Relaxed structures: Im-3m W(100) on Fm-3m Al(100)

4 cells of W(100) on 5 of Al(100), with [010] along [01-3]; the film is strained by −0.4% and −0.4% in the plane and +0.4% along its normal. The learned potential PET-MAD placed the film on the substrate, for up to three pairs of terminations. DFT then relaxed up to 6 Å on each side of the interface, with the rest of the substrate held and the rest of the film rigid, and the same atoms of each slab alone.

The interface (Al30W32), relaxed in r2SCAN+rVV10:
62
Lattice="2.8127 5.6254 0 -5.6254 2.8127 0 0 0 38.4" pbc="T T F"
Al -1.409 1.403 7.606
Al -4.221 4.216 7.606
Al -1.409 4.216 7.606
Al 1.404 4.216 7.606
Al -1.409 7.028 7.606
Al -2.815 2.811 9.636
Al -0.002 2.811 9.636
Al -2.815 5.624 9.636
Al -0.003 5.624 9.636
Al 2.81 5.624 9.636
Al -1.407 1.406 11.65
Al -4.219 4.219 11.65
Al -1.407 4.219 11.65
Al 1.406 4.219 11.65
Al -1.407 7.031 11.65
Al -0.011 2.833 13.64
Al -2.833 5.613 13.641
Al 0.022 5.638 13.638
Al -2.799 8.417 13.638
Al -2.81 2.813 13.781
Al -1.384 1.134 15.646
Al -1.132 4.241 15.649
Al -4.236 4.484 15.649
Al -1.669 7.014 15.646
Al 1.414 4.215 16.663
Al -2.804 2.811 17.057
Al -0.643 3.546 18.37
Al -3.537 4.972 18.37
Al 0.744 6.276 18.37
Al -2.152 7.702 18.369
W -2.803 2.811 19.808
W 0.01 1.405 19.926
W 1.416 4.218 19.875
W -1.397 5.624 19.926
W -0.696 3.517 21.403
W -3.508 4.919 21.403
W 0.715 6.33 21.403
W -2.097 7.732 21.403
W 0.01 1.405 23.023
W -2.803 2.811 23.009
W 1.416 4.218 23.02
W -1.396 5.624 23.023
W -0.693 3.515 24.569
W -3.506 4.921 24.569
W 0.713 6.327 24.569
W -2.1 7.734 24.569
W 0.01 1.405 26.178
W -2.803 2.811 26.178
W 1.417 4.218 26.178
W -1.396 5.624 26.178
W -0.693 3.516 27.729
W -3.505 4.922 27.729
W 0.714 6.328 27.729
W -2.099 7.735 27.729
W 0.012 1.407 29.38
W -2.8 2.814 29.38
W 1.419 4.22 29.38
W -1.394 5.626 29.38
W -0.685 3.517 30.788
W -3.498 4.923 30.788
W 0.721 6.33 30.788
W -2.091 7.736 30.788

The strained slab of Im-3m W(100) alone (W32), relaxed in r2SCAN+rVV10:
32
Lattice="2.8127 5.6254 0 -5.6254 2.8127 0 0 0 24" pbc="T T F"
W 0.092 1.16 6.567
W -2.884 3.06 6.567
W 1.335 4.466 6.567
W -1.314 5.378 6.567
W -0.681 3.482 8.058
W -3.517 4.957 8.057
W 0.702 6.363 8.058
W -2.088 7.701 8.058
W 0.014 1.395 9.654
W -2.806 2.825 9.654
W 1.413 4.231 9.654
W -1.392 5.614 9.654
W -0.693 3.518 11.226
W -3.505 4.922 11.226
W 0.714 6.328 11.226
W -2.1 7.737 11.226
W 0.01 1.407 12.825
W -2.802 2.813 12.825
W 1.417 4.22 12.825
W -1.396 5.626 12.825
W -0.692 3.517 14.376
W -3.505 4.924 14.376
W 0.714 6.33 14.376
W -2.099 7.736 14.376
W 0.013 1.409 16.028
W -2.8 2.815 16.028
W 1.419 4.222 16.028
W -1.394 5.628 16.028
W -0.685 3.519 17.435
W -3.497 4.925 17.435
W 0.722 6.331 17.435
W -2.091 7.738 17.435
